Relaxed surfaces of TaS2I2 (P-1)

Miller indices refer to the conventional cell with roughly a = 6.9 Å, b = 6.8 Å, c = 7.4 Å, alpha = 89.5°, beta = 68.0°, gamma = 120.9°. A slab's termination, or an adsorbate's site, needn't be the most stable one. Unless it was free, the lattice is the bulk crystal's, which may come from another functional.

A (001) slab (8 I, 8 S and 4 Ta atoms), relaxed in r2SCAN+rVV10:
20
Lattice="6.7157 0 0 3.1264 5.9693 0 0 0 25.6266" pbc="T T F"
S 6.208 4.636 7.263
I 5.521 1.355 7.631
I 2.714 3.725 7.624
S 2.238 0.068 8.457
Ta 5.123 3.731 9.311
Ta 7.522 5.179 9.304
S 7.279 2.871 10.163
I 3.987 1.589 10.981
I 3.21 5.197 10.987
S 6.441 4.277 11.355
S 2.745 3.051 14.271
I 5.976 2.13 14.639
I 5.199 5.739 14.646
S 8.623 4.456 15.464
Ta 1.664 2.148 16.322
Ta 4.063 3.597 16.316
S 3.821 1.29 17.17
I 0.538 0.004 17.996
I 6.472 3.603 18.002
S 2.978 2.691 18.364

A (001) slab (12 I, 12 S and 6 Ta atoms), relaxed in r2SCAN+rVV10 with the first 10 atoms held:
30
Lattice="6.7157 0 0 3.1264 5.9693 0 0 0 32.2872" pbc="T T F"
S 2.724 3.041 14.111
I 5.963 2.141 14.509
I 5.185 5.763 14.52
S 8.612 4.464 15.269
Ta 4.043 3.614 16.13
Ta 1.643 2.176 16.157
S 3.79 1.327 17.018
I 0.502 0.027 17.768
I 6.439 3.65 17.778
S 2.963 2.75 18.177
S 6.178 4.651 7.131
I 5.492 1.369 7.498
I 2.684 3.739 7.493
S 2.209 0.083 8.325
Ta 5.093 3.746 9.179
Ta 7.492 5.194 9.172
S 7.249 2.887 10.031
I 3.957 1.603 10.847
I 3.181 5.213 10.856
S 6.411 4.292 11.224
S 5.991 1.499 21.063
I 2.506 0.578 21.432
I 8.445 4.188 21.44
S 5.153 2.904 22.256
Ta 4.91 0.597 23.115
Ta 7.309 2.045 23.108
S 3.478 5.708 23.962
I 3.002 2.051 24.795
I 6.91 4.421 24.789
S 6.224 1.14 25.157
